Relaxed structures: P63/mmc Zr(10-11) on Immm RbO(011)

6 cells of Zr(10-11) on 6 of RbO(011), with [1-10-1] along [3-11]; the film is strained by +2.1% and −1.5% in the plane and −0.4% along its normal. The learned potential PET-MAD placed the film on the substrate, for up to three pairs of terminations. DFT then relaxed up to 6 Å on each side of the interface, with the rest of the substrate held and the rest of the film rigid, and the same atoms of each slab alone.

The interface (O48Rb48Zr60), relaxed in r2SCAN+rVV10:
156
Lattice="-6.21 4.6033 0 -6.21 -13.8101 0 0 0 43.2" pbc="T T F"
Rb -6.223 -12.182 6.859
Rb -8.293 -7.579 6.859
Rb -4.153 -7.579 6.859
Rb -6.223 -2.975 6.859
Rb -2.083 -2.975 6.859
Rb -4.153 1.628 6.859
O -10.366 -9.355 7.415
O -6.226 -9.355 7.415
O -8.296 -4.752 7.415
O -4.156 -4.752 7.415
O -6.226 -0.148 7.415
O -2.086 -0.148 7.415
O -10.367 -8.367 8.563
O -6.228 -8.367 8.563
O -8.297 -3.763 8.563
O -4.157 -3.763 8.563
O -6.228 0.84 8.563
O -2.087 0.84 8.563
Rb -8.292 -10.162 9.104
Rb -10.362 -5.559 9.104
Rb -6.222 -5.559 9.104
Rb -8.292 -0.956 9.104
Rb -4.152 -0.956 9.104
Rb -6.222 3.648 9.104
Rb -10.35 -8.301 11.426
Rb -6.21 -8.301 11.426
Rb -8.28 -3.698 11.426
Rb -4.14 -3.698 11.426
Rb -6.21 0.906 11.426
Rb -2.07 0.906 11.426
O -8.28 -10.106 11.963
O -10.35 -5.503 11.963
O -6.21 -5.503 11.963
O -8.28 -0.9 11.963
O -4.14 -0.9 11.963
O -6.21 3.704 11.963
O -6.21 -13.73 13.119
O -8.28 -9.127 13.119
O -4.14 -9.127 13.119
O -6.21 -4.524 13.119
O -2.07 -4.524 13.119
O -4.14 0.08 13.119
Rb -6.21 -10.932 13.655
Rb -8.28 -6.329 13.655
Rb -4.14 -6.329 13.655
Rb -6.21 -1.726 13.655
Rb -2.07 -1.726 13.655
Rb -4.14 2.878 13.655
Rb -6.21 -13.661 15.967
Rb -8.28 -9.058 15.967
Rb -4.14 -9.058 15.967
Rb -6.21 -4.454 15.967
Rb -2.07 -4.454 15.967
Rb -4.14 0.149 15.967
O -6.21 -10.863 16.503
O -8.28 -6.26 16.503
O -4.14 -6.26 16.503
O -6.21 -1.656 16.503
O -2.07 -1.656 16.503
O -4.14 2.947 16.503
O -10.35 -9.884 17.66
O -6.21 -9.884 17.66
O -8.28 -5.28 17.66
O -4.14 -5.28 17.66
O -6.21 -0.677 17.66
O -2.07 -0.677 17.66
Rb -8.275 -11.684 18.202
Rb -10.35 -7.077 18.219
Rb -6.213 -7.084 18.218
Rb -8.281 -2.487 18.203
Rb -4.138 -2.486 18.19
Rb -6.204 2.12 18.186
Rb -10.287 -9.82 20.52
Rb -4.153 -5.204 20.514
Rb -6.203 -0.604 20.479
Rb -2.037 -0.611 20.476
Rb -6.17 -9.823 20.579
Rb -8.289 -5.212 20.569
O -8.287 -2.438 21.048
O -4.127 -2.442 21.016
O -6.174 2.15 21
O -8.236 -11.672 21.055
O -10.321 -7.064 21.137
O -6.208 -7.048 21.111
O -8.239 -10.68 22.149
O -6.209 -5.99 22.138
O -8.275 -1.381 22.073
O -4.117 -1.397 22.056
O -6.172 3.171 22.063
O -10.333 -6.046 22.209
Rb -6.183 -12.534 22.823
Rb -2.054 -3.186 22.778
Rb -6.2 -3.145 22.824
Rb -4.122 1.346 22.769
Rb -8.245 -7.882 22.89
Rb -4.117 -7.769 22.894
Zr -8.08 -11.512 26.428
Zr -4.93 -10.757 26.392
Zr -8.019 -5.407 26.441
Zr -4.917 -4.661 26.476
Zr -1.852 -3.884 26.536
Zr -4.992 1.51 26.512
Zr -4.055 -1.562 26.744
Zr -10.229 -9.233 26.808
Zr -7.113 -8.5 26.845
Zr -7.15 -2.361 26.804
Zr -0.935 -0.775 26.772
Zr -4.022 -7.753 26.863
Zr -6.192 -12.381 28.729
Zr -9.28 -7.018 28.745
Zr -3.081 0.646 28.742
Zr -6.16 -6.263 28.769
Zr -3.049 -5.512 28.789
Zr -6.159 -0.148 28.775
Zr -5.247 -3.192 29.145
Zr -2.164 -2.404 29.147
Zr -8.382 -10.105 29.169
Zr -5.26 -9.355 29.172
Zr -8.35 -3.976 29.171
Zr -5.28 2.961 29.161
Zr -10.424 -8.78 31.233
Zr -7.319 -8.012 31.233
Zr -4.214 -7.245 31.233
Zr -7.319 -1.875 31.233
Zr -4.214 -1.108 31.233
Zr -1.109 -0.34 31.233
Zr -6.471 -11.093 31.62
Zr -9.575 -5.723 31.62
Zr -6.471 -4.956 31.62
Zr -3.365 -4.188 31.62
Zr -6.47 1.182 31.62
Zr -3.365 1.949 31.62
Zr -8.529 -9.727 33.674
Zr -5.424 -8.96 33.674
Zr -8.529 -3.59 33.674
Zr -5.424 -2.822 33.674
Zr -2.319 -2.055 33.674
Zr -5.424 3.315 33.674
Zr -10.725 -7.429 34.123
Zr -7.62 -6.662 34.123
Zr -4.515 -5.895 34.123
Zr -7.62 -0.524 34.123
Zr -4.515 0.243 34.123
Zr -1.41 1.011 34.123
Zr -6.632 -10.555 36.044
Zr -9.737 -5.184 36.044
Zr -6.632 -4.417 36.044
Zr -3.527 -3.65 36.044
Zr -6.632 1.721 36.044
Zr -3.527 2.488 36.044
Zr -11.91 -9.082 36.38
Zr -8.805 -8.315 36.38
Zr -5.699 -7.548 36.38
Zr -8.805 -2.177 36.38
Zr -5.699 -1.41 36.38
Zr -2.595 -0.643 36.38

The strained slab of P63/mmc Zr(10-11) alone (Zr60), relaxed in r2SCAN+rVV10:
60
Lattice="-6.21 4.6033 0 -6.21 -13.8101 0 0 0 23.04" pbc="T T F"
Zr -8.095 -11.506 6.554
Zr -4.988 -10.741 6.552
Zr -8.094 -5.37 6.553
Zr -4.988 -4.603 6.553
Zr -1.884 -3.834 6.553
Zr -4.988 1.533 6.551
Zr -10.233 -9.231 6.915
Zr -7.129 -8.464 6.915
Zr -4.023 -7.697 6.915
Zr -7.129 -2.326 6.913
Zr -4.022 -1.561 6.917
Zr -0.918 -0.792 6.913
Zr -6.188 -12.365 8.844
Zr -9.294 -6.994 8.845
Zr -6.189 -6.227 8.845
Zr -3.083 -5.46 8.845
Zr -6.189 -0.088 8.844
Zr -3.084 0.679 8.845
Zr -8.352 -10.06 9.261
Zr -5.247 -9.293 9.26
Zr -8.352 -3.922 9.26
Zr -5.248 -3.155 9.261
Zr -2.142 -2.388 9.261
Zr -5.247 2.982 9.26
Zr -10.419 -8.739 11.327
Zr -7.314 -7.972 11.327
Zr -4.209 -7.205 11.327
Zr -7.314 -1.834 11.327
Zr -4.209 -1.067 11.327
Zr -1.104 -0.299 11.327
Zr -6.465 -11.053 11.714
Zr -9.57 -5.682 11.714
Zr -6.465 -4.915 11.714
Zr -3.361 -4.148 11.714
Zr -6.465 1.223 11.714
Zr -3.361 1.99 11.714
Zr -8.524 -9.687 13.768
Zr -5.419 -8.919 13.768
Zr -8.524 -3.549 13.768
Zr -5.419 -2.782 13.768
Zr -2.314 -2.014 13.768
Zr -5.419 3.356 13.768
Zr -7.615 -12.759 14.216
Zr -10.72 -7.388 14.216
Zr -7.615 -6.621 14.216
Zr -4.51 -5.854 14.216
Zr -7.615 -0.483 14.216
Zr -4.51 0.284 14.216
Zr -6.627 -10.514 16.137
Zr -9.732 -5.143 16.137
Zr -6.627 -4.376 16.137
Zr -3.522 -3.609 16.137
Zr -6.627 1.762 16.137
Zr -3.522 2.529 16.137
Zr -11.905 -9.041 16.474
Zr -8.8 -8.274 16.474
Zr -5.694 -7.507 16.474
Zr -8.8 -2.137 16.474
Zr -5.694 -1.369 16.474
Zr -2.59 -0.602 16.474
